Relaxed point defects in CaNi4B (P6/mmm)

Each is one defect in a periodic cell, named by the atoms that it adds and removes. Nearby atoms may have rearranged, and its site needn't be the most stable one. Unless it was free, the lattice is the bulk crystal's, which may come from another functional.

One interstitial H atom (B4Ca4HNi16, net moment 1.8 μB), relaxed in PBEsol with the lattice free:
25
Lattice="2.5181 4.3086 0 2.4723 -4.2821 0 0 0 -13.5602" pbc="T T T"
Ni 3.745 2.182 -13.482
Ca 4.981 0.041 -11.749
H 3.745 2.182 -11.73
Ni 2.639 -1.312 -11.611
Ni 2.333 1.366 -11.611
Ni 3.745 2.182 -9.729
Ni 3.722 -2.114 -9.572
Ni 2.486 0.027 -9.572
Ca 4.981 0.041 -8.342
B 2.4 -1.45 -8.24
B 2.573 1.505 -8.24
Ni 3.722 -2.114 -6.798
Ni 2.486 0.027 -6.798
Ni 3.745 2.182 -6.664
B 2.523 -1.379 -5.266
B 2.45 1.434 -5.266
Ca 4.981 0.041 -5.172
Ni 3.745 2.182 -3.941
Ni 3.722 -2.114 -3.845
Ni 2.486 0.027 -3.845
Ni 2.393 -1.454 -1.896
Ni 2.58 1.509 -1.896
Ca 4.981 0.041 -1.793
Ni 3.722 -2.114 -0.029
Ni 2.486 0.027 -0.029
